Relaxed structures from a DFT study of 2-butyne adsorbed on hydroxylated α-Al2O3(0001), with 15.3 bridging OH per nm²

They can include metastable forms and reference structures, such as a clean host or a free molecule. Learned potentials proposed many of the starting structures, and made any amorphous part.

The free adsorbate (C4H6), relaxed in r2SCAN+rVV10:
10
C4H6
C 2.044 -0.013 0.176
C 0.6 -0.004 0.052
C -0.6 0.004 -0.052
C -2.044 0.013 -0.176
H 2.495 -0.726 -0.517
H 2.465 0.971 -0.039
H 2.352 -0.292 1.186
H -2.377 -0.668 -0.961
H -2.413 1.011 -0.424
H -2.523 -0.295 0.756

A slab (Al49C4H27O84), relaxed in r2SCAN+rVV10 with the first 35 atoms held:
164
Lattice="12.5758 0 0 -6.2879 10.891 0 0 0 28" pbc="T T F"
Al 0.001 0 5
Al 8.085 1.556 5
Al 3.594 3.112 5
Al -0.897 4.668 5
Al 7.187 6.224 5
Al 2.696 7.78 5
Al -1.796 9.335 5
O 11.002 0.59 5.137
O 1.299 1.069 5.137
O 3.871 1.453 5.137
O 6.511 2.146 5.137
O 9.383 2.625 5.137
O -0.621 3.009 5.137
O 2.019 3.702 5.137
O 4.892 4.181 5.137
O 7.464 4.565 5.137
O -2.472 5.258 5.137
O 0.401 5.737 5.137
O 2.972 6.121 5.137
O 5.612 6.814 5.137
O -4.091 7.293 5.137
O -1.519 7.677 5.137
O 1.121 8.369 5.137
O 3.994 8.848 5.137
O 6.565 9.233 5.137
O -3.37 9.925 5.137
O -0.498 10.404 5.137
O 2.074 10.789 5.137
Al 5.391 1.038 6.002
Al 0.899 2.594 6.002
Al 8.984 4.149 6.002
Al 4.492 5.705 6.002
Al 0.001 7.261 6.002
Al -4.49 8.817 6.002
Al 3.594 10.373 6.002
Al 2.696 0.519 6.281
Al 10.78 2.075 6.281
Al 6.288 3.631 6.281
Al 1.798 5.187 6.281
Al -2.694 6.743 6.28
Al 5.391 8.299 6.281
Al 0.899 9.854 6.28
O 4.275 0.065 7.281
O 6.789 0.559 7.277
O 9.598 0.933 7.279
O -0.217 1.622 7.28
O 2.297 2.116 7.278
O 5.106 2.489 7.28
O 7.868 3.177 7.281
O 10.382 3.671 7.278
O 0.615 4.045 7.278
O 3.377 4.733 7.282
O 5.89 5.226 7.279
O 8.699 5.601 7.279
O -1.114 6.289 7.28
O 1.4 6.782 7.278
O 4.208 7.156 7.28
O 6.97 7.845 7.281
O -3.092 8.338 7.278
O -0.283 8.712 7.278
O 2.479 9.4 7.281
O 4.992 9.894 7.278
O -4.775 10.268 7.279
Al -0.897 4.667 8.148
Al -1.796 9.334 8.149
Al 0.002 0 8.151
Al 8.085 1.554 8.15
Al 3.594 3.11 8.154
Al 7.187 6.222 8.152
Al 2.697 7.778 8.151
Al 5.385 1.039 8.613
Al 0.897 2.593 8.611
Al 8.979 4.15 8.611
Al 4.489 5.704 8.613
Al -0.001 7.262 8.61
Al -4.494 8.819 8.612
Al 3.592 10.373 8.611
O 8.361 0.121 9.463
O 11.185 0.477 9.467
O 1.11 0.963 9.463
O 3.866 1.676 9.463
O 6.694 2.033 9.468
O 9.196 2.521 9.465
O -0.622 3.234 9.463
O 2.201 3.59 9.47
O 4.704 4.075 9.469
O 7.461 4.789 9.465
O -2.289 5.147 9.466
O 0.214 5.634 9.465
O 2.971 6.344 9.465
O 5.796 6.702 9.47
O 8.298 7.188 9.466
O -1.52 7.9 9.461
O 1.306 8.256 9.467
O 3.807 8.744 9.467
O 6.563 9.455 9.465
O -3.189 9.811 9.471
O -0.682 10.298 9.463
Al 2.692 0.516 10.397
Al 10.78 2.073 10.383
Al 6.288 3.629 10.389
Al 1.798 5.184 10.386
Al -2.695 6.742 10.381
Al 5.391 8.298 10.39
Al 0.902 9.853 10.383
Al 12.557 0.018 10.722
Al 8.062 1.577 10.721
Al 3.57 3.126 10.729
Al -0.923 4.689 10.716
Al 7.164 6.245 10.724
Al 2.674 7.799 10.722
Al -1.815 9.355 10.717
O 6.94 0.442 11.61
H 4.822 0.611 11.639
O 9.605 1.101 11.568
O -0.42 1.549 11.622
O 2.44 1.999 11.6
H 0.34 2.156 11.619
O 5.115 2.652 11.565
O 7.663 3.098 11.629
O -2.05 3.558 11.605
H 8.415 3.713 11.648
O 0.615 4.218 11.574
O 3.169 4.65 11.634
O 6.039 5.112 11.61
O 8.706 5.769 11.567
O -1.32 6.21 11.628
O 1.552 6.665 11.615
H -0.567 6.824 11.643
O 4.214 7.324 11.571
O 6.764 7.766 11.631
O -2.935 8.221 11.612
O -0.273 8.875 11.565
O 2.272 9.32 11.628
O 5.141 9.78 11.613
O -4.774 10.445 11.585
O -2.21 10.877 11.618
H 3.925 5.261 11.653
H 7.511 8.389 11.658
H 3.027 9.933 11.65
H 7.34 0.155 12.434
H -1.657 3.277 12.434
H 6.428 4.823 12.439
H 1.969 6.377 12.431
H -2.521 7.91 12.42
H 5.543 9.504 12.44
H 9.768 1.361 12.473
H 2.753 1.708 12.463
H 5.28 2.878 12.48
H 0.755 4.535 12.466
H 8.871 6.031 12.472
H 4.382 7.592 12.474
H -0.084 9.123 12.469
H -4.648 10.759 12.487
H -2.341 9.898 13.773
H 0.218 2.334 13.896
H 1.662 3.287 14.249
C 2.497 0.217 14.645
C 1.84 1.228 14.623
C 1.053 2.447 14.592
H -3.621 9.01 14.613
C -2.988 9.9 14.655
H 0.659 2.687 15.582
H -2.374 9.842 15.556

A slab (Al49C4H27O84), relaxed in r2SCAN+rVV10 with the first 35 atoms held:
164
Lattice="12.5758 0 0 -6.2879 10.891 0 0 0 28" pbc="T T F"
Al 0.001 0 5
Al 8.085 1.556 5
Al 3.594 3.112 5
Al -0.897 4.668 5
Al 7.187 6.224 5
Al 2.696 7.78 5
Al -1.796 9.335 5
O 11.002 0.59 5.137
O 1.299 1.069 5.137
O 3.871 1.453 5.137
O 6.511 2.146 5.137
O 9.383 2.625 5.137
O -0.621 3.009 5.137
O 2.019 3.702 5.137
O 4.892 4.181 5.137
O 7.464 4.565 5.137
O -2.472 5.258 5.137
O 0.401 5.737 5.137
O 2.972 6.121 5.137
O 5.612 6.814 5.137
O -4.091 7.293 5.137
O -1.519 7.677 5.137
O 1.121 8.369 5.137
O 3.994 8.848 5.137
O 6.565 9.233 5.137
O -3.37 9.925 5.137
O -0.498 10.404 5.137
O 2.074 10.789 5.137
Al 5.391 1.038 6.002
Al 0.899 2.594 6.002
Al 8.984 4.149 6.002
Al 4.492 5.705 6.002
Al 0.001 7.261 6.002
Al -4.49 8.817 6.002
Al 3.594 10.373 6.002
Al 2.696 0.519 6.281
Al 10.78 2.075 6.28
Al 6.288 3.631 6.281
Al 1.798 5.187 6.281
Al -2.694 6.743 6.28
Al 5.391 8.299 6.281
Al 0.899 9.854 6.28
O 4.275 0.065 7.281
O 6.789 0.559 7.277
O 9.597 0.933 7.278
O -0.217 1.622 7.28
O 2.297 2.116 7.278
O 5.106 2.489 7.28
O 7.868 3.177 7.281
O 10.382 3.671 7.278
O 0.615 4.045 7.278
O 3.377 4.733 7.282
O 5.891 5.226 7.279
O 8.699 5.601 7.279
O -1.114 6.289 7.28
O 1.4 6.783 7.278
O 4.208 7.156 7.279
O 6.97 7.845 7.28
O -3.092 8.338 7.278
O -0.283 8.712 7.278
O 2.479 9.4 7.281
O 4.992 9.894 7.278
O -4.775 10.268 7.279
Al -0.896 4.666 8.148
Al -1.795 9.334 8.149
Al 0.002 -0.001 8.151
Al 8.085 1.554 8.15
Al 3.594 3.11 8.155
Al 7.187 6.223 8.151
Al 2.698 7.778 8.151
Al 5.385 1.039 8.613
Al 0.897 2.593 8.611
Al 8.979 4.151 8.611
Al 4.49 5.704 8.613
Al -0.001 7.262 8.61
Al -4.494 8.819 8.613
Al 3.592 10.373 8.611
O 8.361 0.121 9.463
O 11.185 0.477 9.467
O 1.111 0.962 9.463
O 3.866 1.675 9.466
O 6.694 2.033 9.468
O 9.196 2.521 9.465
O -0.622 3.234 9.463
O 2.202 3.59 9.469
O 4.704 4.075 9.469
O 7.462 4.789 9.465
O -2.289 5.147 9.466
O 0.214 5.633 9.466
O 2.971 6.344 9.465
O 5.796 6.702 9.47
O 8.298 7.188 9.466
O -1.52 7.9 9.461
O 1.306 8.257 9.468
O 3.807 8.744 9.467
O 6.562 9.454 9.464
O -3.188 9.812 9.471
O -0.682 10.298 9.463
Al 2.691 0.515 10.4
Al 10.78 2.073 10.381
Al 6.288 3.63 10.389
Al 1.799 5.183 10.386
Al -2.695 6.742 10.382
Al 5.391 8.297 10.39
Al 0.902 9.853 10.383
Al 12.557 0.016 10.721
Al 8.062 1.577 10.721
Al 3.57 3.125 10.73
Al -0.922 4.689 10.717
Al 7.164 6.245 10.723
Al 2.673 7.799 10.722
Al -1.815 9.356 10.717
O 6.941 0.442 11.611
H 4.821 0.612 11.641
O 9.605 1.101 11.568
O -0.419 1.549 11.618
O 2.438 2 11.603
H 0.343 2.154 11.612
O 5.115 2.653 11.566
O 7.663 3.098 11.629
O -2.05 3.558 11.605
H 8.416 3.713 11.649
O 0.616 4.216 11.572
O 3.169 4.651 11.632
O 6.039 5.112 11.61
O 8.707 5.769 11.568
O -1.32 6.21 11.628
O 1.552 6.665 11.614
H -0.565 6.823 11.645
O 4.214 7.324 11.57
O 6.764 7.766 11.63
O -2.935 8.221 11.612
O -0.273 8.876 11.565
O 2.272 9.32 11.629
O 5.141 9.78 11.613
O -4.774 10.444 11.582
O -2.21 10.877 11.619
H 3.925 5.261 11.654
H 7.51 8.39 11.658
H 3.028 9.931 11.652
H 7.344 0.154 12.433
H -1.657 3.279 12.434
H 6.429 4.824 12.439
H 1.965 6.376 12.431
H -2.52 7.91 12.42
H 5.545 9.504 12.44
H 9.765 1.368 12.473
H 2.741 1.718 12.472
H 5.279 2.884 12.48
H 0.769 4.512 12.469
H 8.87 6.035 12.472
H 4.382 7.589 12.474
H -0.085 9.124 12.469
H -4.648 10.742 12.49
H 0.136 2.193 13.841
H -2.341 9.903 13.757
H 1.407 3.169 14.596
H -3.537 8.937 14.638
C 2.442 0.127 14.665
C 1.713 1.089 14.667
C 0.834 2.243 14.682
C -2.963 9.867 14.655
H -2.323 9.856 15.54
H 0.261 2.283 15.611

A slab (Al49C4H27O84), relaxed in r2SCAN+rVV10 with the first 35 atoms held:
164
Lattice="12.5758 0 0 -6.2879 10.891 0 0 0 28" pbc="T T F"
Al 0.001 0 5
Al 8.085 1.556 5
Al 3.594 3.112 5
Al -0.897 4.668 5
Al 7.187 6.224 5
Al 2.696 7.78 5
Al -1.796 9.335 5
O 11.002 0.59 5.137
O 1.299 1.069 5.137
O 3.871 1.453 5.137
O 6.511 2.146 5.137
O 9.383 2.625 5.137
O -0.621 3.009 5.137
O 2.019 3.702 5.137
O 4.892 4.181 5.137
O 7.464 4.565 5.137
O -2.472 5.258 5.137
O 0.401 5.737 5.137
O 2.972 6.121 5.137
O 5.612 6.814 5.137
O -4.091 7.293 5.137
O -1.519 7.677 5.137
O 1.121 8.369 5.137
O 3.994 8.848 5.137
O 6.565 9.233 5.137
O -3.37 9.925 5.137
O -0.498 10.404 5.137
O 2.074 10.789 5.137
Al 5.391 1.038 6.002
Al 0.899 2.594 6.002
Al 8.984 4.149 6.002
Al 4.492 5.705 6.002
Al 0.001 7.261 6.002
Al -4.49 8.817 6.002
Al 3.594 10.373 6.002
Al 2.696 0.519 6.281
Al 10.78 2.075 6.28
Al 6.288 3.631 6.281
Al 1.798 5.187 6.281
Al -2.694 6.743 6.28
Al 5.391 8.299 6.281
Al 0.899 9.854 6.28
O 4.275 0.065 7.281
O 6.789 0.559 7.277
O 9.598 0.933 7.279
O -0.217 1.621 7.28
O 2.297 2.115 7.278
O 5.106 2.489 7.28
O 7.868 3.177 7.281
O 10.382 3.671 7.278
O 0.615 4.045 7.279
O 3.377 4.732 7.282
O 5.89 5.226 7.279
O 8.699 5.601 7.279
O -1.114 6.289 7.28
O 1.4 6.782 7.278
O 4.208 7.156 7.279
O 6.97 7.845 7.281
O -3.092 8.338 7.278
O -0.283 8.712 7.278
O 2.479 9.4 7.281
O 4.992 9.894 7.278
O -4.775 10.268 7.279
Al -0.896 4.666 8.149
Al -1.795 9.334 8.149
Al 0.002 -0.001 8.152
Al 8.085 1.554 8.15
Al 3.594 3.11 8.155
Al 7.187 6.222 8.152
Al 2.698 7.777 8.151
Al 5.385 1.039 8.612
Al 0.897 2.592 8.611
Al 8.979 4.15 8.611
Al 4.49 5.704 8.613
Al -0.001 7.262 8.61
Al -4.494 8.818 8.612
Al 3.592 10.373 8.611
O 8.361 0.121 9.463
O 11.185 0.477 9.468
O 1.111 0.962 9.464
O 3.866 1.676 9.464
O 6.694 2.033 9.468
O 9.197 2.521 9.465
O -0.622 3.233 9.463
O 2.201 3.59 9.47
O 4.704 4.075 9.469
O 7.462 4.788 9.465
O -2.289 5.146 9.466
O 0.214 5.633 9.466
O 2.971 6.343 9.465
O 5.796 6.701 9.469
O 8.298 7.188 9.466
O -1.52 7.899 9.461
O 1.306 8.256 9.467
O 3.808 8.744 9.467
O 6.563 9.454 9.464
O -3.187 9.811 9.47
O -0.681 10.297 9.462
Al 2.692 0.515 10.398
Al 10.78 2.072 10.382
Al 6.288 3.629 10.39
Al 1.799 5.183 10.386
Al -2.695 6.742 10.382
Al 5.391 8.297 10.389
Al 0.902 9.853 10.383
Al 12.558 0.017 10.723
Al 8.062 1.577 10.721
Al 3.569 3.125 10.73
Al -0.922 4.689 10.717
Al 7.164 6.245 10.723
Al 2.674 7.799 10.722
Al -1.814 9.355 10.716
O 6.94 0.442 11.61
H 4.823 0.613 11.636
O 9.605 1.101 11.568
O -0.419 1.548 11.62
O 2.439 1.998 11.602
H 0.34 2.158 11.617
O 5.115 2.652 11.566
O 7.663 3.097 11.629
O -2.049 3.558 11.606
H 8.415 3.713 11.649
O 0.616 4.216 11.574
O 3.169 4.651 11.633
O 6.039 5.112 11.61
O 8.707 5.769 11.568
O -1.32 6.21 11.628
O 1.552 6.665 11.615
H -0.566 6.824 11.643
O 4.214 7.324 11.57
O 6.764 7.766 11.63
O -2.934 8.222 11.613
O -0.273 8.874 11.563
O 2.272 9.32 11.629
O 5.143 9.78 11.614
O -4.771 10.442 11.581
O -2.208 10.878 11.615
H 3.925 5.261 11.652
H 7.511 8.389 11.657
H 3.027 9.933 11.651
H 7.341 0.154 12.433
H -1.654 3.279 12.435
H 6.428 4.824 12.439
H 1.968 6.375 12.431
H -2.519 7.913 12.422
H 5.547 9.5 12.439
H 9.762 1.37 12.473
H 2.748 1.711 12.468
H 5.278 2.882 12.48
H 0.762 4.524 12.468
H 8.869 6.035 12.472
H 4.382 7.59 12.474
H -0.08 9.116 12.468
H -4.629 10.725 12.49
H -2.231 9.936 13.739
H 0.101 2.051 13.877
H 1.408 3.135 14.364
C 1.798 1.09 14.644
C 0.88 2.214 14.626
C 2.563 0.157 14.664
C -2.794 9.937 14.676
H -3.323 8.984 14.763
H -2.097 10.016 15.514
H 0.413 2.355 15.603

A slab (Al49C4H27O84), relaxed in r2SCAN+rVV10 with the first 35 atoms held:
164
Lattice="12.5758 0 0 -6.2879 10.891 0 0 0 28" pbc="T T F"
Al 0.001 0 5
Al 8.085 1.556 5
Al 3.594 3.112 5
Al -0.897 4.668 5
Al 7.187 6.224 5
Al 2.696 7.78 5
Al -1.796 9.335 5
O 11.002 0.59 5.137
O 1.299 1.069 5.137
O 3.871 1.453 5.137
O 6.511 2.146 5.137
O 9.383 2.625 5.137
O -0.621 3.009 5.137
O 2.019 3.702 5.137
O 4.892 4.181 5.137
O 7.464 4.565 5.137
O -2.472 5.258 5.137
O 0.401 5.737 5.137
O 2.972 6.121 5.137
O 5.612 6.814 5.137
O -4.091 7.293 5.137
O -1.519 7.677 5.137
O 1.121 8.369 5.137
O 3.994 8.848 5.137
O 6.565 9.233 5.137
O -3.37 9.925 5.137
O -0.498 10.404 5.137
O 2.074 10.789 5.137
Al 5.391 1.038 6.002
Al 0.899 2.594 6.002
Al 8.984 4.149 6.002
Al 4.492 5.705 6.002
Al 0.001 7.261 6.002
Al -4.49 8.817 6.002
Al 3.594 10.373 6.002
Al 2.696 0.519 6.28
Al 10.78 2.075 6.281
Al 6.289 3.631 6.281
Al 1.797 5.187 6.28
Al -2.694 6.743 6.281
Al 5.391 8.299 6.281
Al 0.899 9.854 6.281
O 4.275 0.066 7.281
O 6.788 0.56 7.279
O 9.597 0.933 7.28
O -0.216 1.621 7.281
O 2.298 2.115 7.278
O 5.107 2.489 7.279
O 7.868 3.177 7.283
O 10.382 3.67 7.279
O 0.615 4.045 7.279
O 3.377 4.733 7.279
O 5.891 5.227 7.278
O 8.7 5.6 7.279
O -1.114 6.288 7.28
O 1.399 6.782 7.278
O 4.208 7.156 7.279
O 6.971 7.845 7.281
O -3.092 8.339 7.278
O -0.283 8.712 7.279
O 2.478 9.4 7.28
O 4.992 9.894 7.278
O -4.775 10.268 7.278
Al 3.596 3.111 8.147
Al 2.696 7.778 8.149
Al 8.086 1.554 8.155
Al -0.898 4.666 8.152
Al 7.189 6.222 8.15
Al -1.795 9.335 8.151
Al -6.287 10.889 8.15
Al 5.388 1.037 8.612
Al 0.895 2.594 8.611
Al 8.981 4.149 8.613
Al 4.491 5.707 8.609
Al -0.003 7.263 8.612
Al -4.493 8.818 8.611
Al 3.589 10.374 8.613
O 8.357 0.12 9.464
O 11.186 0.478 9.468
O 1.113 0.965 9.466
O 3.872 1.679 9.466
O 6.69 2.034 9.475
O 9.195 2.519 9.469
O -0.623 3.233 9.464
O 2.203 3.591 9.465
O 4.706 4.08 9.465
O 7.463 4.789 9.465
O -2.288 5.146 9.469
O 0.214 5.632 9.465
O 2.971 6.344 9.461
O 5.798 6.701 9.468
O 8.299 7.188 9.466
O -1.522 7.899 9.463
O 1.303 8.256 9.471
O 3.809 8.742 9.463
O 6.564 9.457 9.463
O -3.187 9.813 9.467
O -0.686 10.298 9.463
Al 2.696 0.516 10.385
Al 10.779 2.074 10.389
Al 6.291 3.629 10.386
Al 1.796 5.187 10.381
Al -2.693 6.742 10.389
Al 5.393 8.298 10.383
Al 0.894 9.85 10.398
Al 12.554 0.022 10.721
Al 8.061 1.57 10.731
Al 3.568 3.133 10.713
Al -0.92 4.689 10.724
Al 7.167 6.246 10.721
Al 2.676 7.8 10.717
Al -1.816 9.352 10.722
O 6.933 0.442 11.605
H 4.828 0.592 11.643
O 9.607 1.097 11.566
O -0.422 1.542 11.629
O 2.448 2 11.61
O 5.103 2.679 11.592
O 7.663 3.096 11.631
O -2.045 3.557 11.609
H 8.421 3.705 11.649
O 0.623 4.211 11.566
O 3.172 4.655 11.626
O 6.05 5.111 11.621
H 3.921 5.275 11.639
O 8.706 5.769 11.57
O -1.319 6.211 11.63
O 1.557 6.664 11.611
O 4.218 7.318 11.564
O 6.764 7.766 11.628
O -2.943 8.223 11.611
O -0.282 8.887 11.581
O 2.282 9.321 11.62
O 5.143 9.777 11.609
H 3.027 9.945 11.64
O -4.769 10.436 11.569
O -2.22 10.877 11.625
H 0.33 2.158 11.651
H -0.573 6.835 11.657
H 7.517 8.381 11.651
H 2.863 1.713 12.427
H -1.66 3.269 12.44
H 6.488 4.82 12.426
H 1.971 6.353 12.42
H -2.541 7.949 12.439
H 5.542 9.491 12.433
H 7.257 0.142 12.461
H 9.771 1.326 12.48
H 5.202 3.089 12.452
H 0.791 4.468 12.471
H 8.875 6.038 12.473
H 4.408 7.562 12.469
H -0.166 9.195 12.487
H -4.608 10.706 12.472
H 5.643 1.386 13.748
H 2.114 8.33 13.783
H 4.301 0.482 14.441
C 5.351 0.745 14.584
H 0.852 7.378 14.58
C 1.447 8.293 14.648
C 0.595 9.466 14.639
C -0.108 10.447 14.614
H 5.448 1.311 15.513
H 2.041 8.245 15.563
